Relaxed crystal structures

Ni7PtSi8 (P-1), relaxed in r2SCAN:
{"group": "P-1", "cell": {"a": 7.656, "b": 7.673, "c": 8.5, "alpha": 114.29, "beta": 114.22, "gamma": 95.03}, "sites": [["Ni", "2i", 0.0292, 0.3394, 0.3762], ["Ni", "2i", 0.1637, 0.9691, 0.6253], ["Ni", "2i", 0.2244, 0.914, 0.1265], ["Ni", "2i", 0.279, 0.5909, 0.8706], ["Ni", "2i", 0.3424, 0.53, 0.3794], ["Ni", "2i", 0.4132, 0.2199, 0.1277], ["Ni", "2i", 0.4682, 0.1573, 0.6195], ["Pt", "2i", 0.0911, 0.2807, 0.8744], ["Si", "2i", 0.066, 0.6376, 0.386], ["Si", "2i", 0.1123, 0.1903, 0.1305], ["Si", "2i", 0.1407, 0.067, 0.3815], ["Si", "2i", 0.2114, 0.6211, 0.1369], ["Si", "2i", 0.3071, 0.8889, 0.8759], ["Si", "2i", 0.3626, 0.4452, 0.6254], ["Si", "2i", 0.4018, 0.3054, 0.8744], ["Si", "2i", 0.4431, 0.8617, 0.6256]]}

Li2Pt5Si3 (Cmc21), relaxed in r2SCAN:
{"group": "Cmc2_1", "cell": {"a": 3.944, "b": 23.927, "c": 6.177}, "sites": [["Li", "4a", 0, 0.0165, 0], ["Li", "4a", 0, 0.3277, 0.0957], ["Pt", "4a", 0, 0.0977, 0.3704], ["Pt", "4a", 0, 0.2004, 0.8975], ["Pt", "4a", 0, 0.2164, 0.3648], ["Pt", "4a", 0, 0.3799, 0.5411], ["Pt", "4a", 0, 0.4474, 0.1687], ["Si", "4a", 0, 0.107, 0.7683], ["Si", "4a", 0, 0.2829, 0.6483], ["Si", "4a", 0, 0.4583, 0.7879]]}

DyPt3Si2 (C2/m), relaxed in r2SCAN:
{"group": "C2/m", "cell": {"a": 16.132, "b": 3.952, "c": 9.871, "beta": 107.51}, "sites": [["Dy", "2a", 0, 0, 0], ["Dy", "4i", 0.1529, 0, 0.6903], ["Pt", "2d", 0, 0.5, 0.5], ["Pt", "4i", 0.0392, 0, 0.3266], ["Pt", "4i", 0.2252, 0, 0.3879], ["Pt", "4i", 0.3255, 0, 0.0485], ["Pt", "4i", 0.3795, 0, 0.8073], ["Si", "4i", 0.2008, 0, 0.1323], ["Si", "4i", 0.3626, 0, 0.5529], ["Si", "4i", 0.4625, 0, 0.2234]]}

Mg5Pt10Si16 (F-43m), relaxed in r2SCAN:
{"group": "F-43m", "cell": {"a": 12.607}, "sites": [["Mg", "4a", 0, 0, 0], ["Mg", "16e", 0.3437, 0.3437, 0.3437], ["Pt", "16e", 0.1264, 0.1264, 0.1264], ["Pt", "24f", 0.268, 0, 0], ["Si", "16e", 0.5721, 0.5721, 0.5721], ["Si", "48h", 0.1834, 0.1834, 0.9559]]}

Ca2PtSi (P21/m), relaxed in r2SCAN:
{"group": "P2_1/m", "cell": {"a": 5.423, "b": 4.397, "c": 8.392, "beta": 100.98}, "sites": [["Ca", "2e", 0.2119, 0.25, 0.4276], ["Ca", "2e", 0.7262, 0.25, 0.9244], ["Pt", "2e", 0.1823, 0.25, 0.7715], ["Si", "2e", 0.678, 0.25, 0.2701]]}

Sc2PtSi (Amm2), relaxed in r2SCAN:
{"group": "Amm2", "cell": {"a": 4.117, "b": 3.558, "c": 10.15}, "sites": [["Sc", "2a", 0, 0, 0], ["Sc", "2b", 0.5, 0, 0.2893], ["Pt", "2a", 0, 0, 0.723], ["Si", "2b", 0.5, 0, 0.5676]]}

Sc2PtSi (Fm-3m), relaxed in r2SCAN:
{"group": "Fm-3m", "cell": {"a": 6.602}, "sites": [["Sc", "8c", 0.25, 0.25, 0.25], ["Pt", "4a", 0, 0, 0], ["Si", "4b", 0.5, 0.5, 0.5]]}

DyPt3Si2 (Imma), relaxed in r2SCAN:
{"group": "Imma", "cell": {"a": 7.118, "b": 9.94, "c": 5.68}, "sites": [["Dy", "4e", 0, 0.25, 0.2747], ["Pt", "4d", 0.25, 0.25, 0.75], ["Pt", "8f", 0.3001, 0, 0], ["Si", "8h", 0, 0.0798, 0.8167]]}
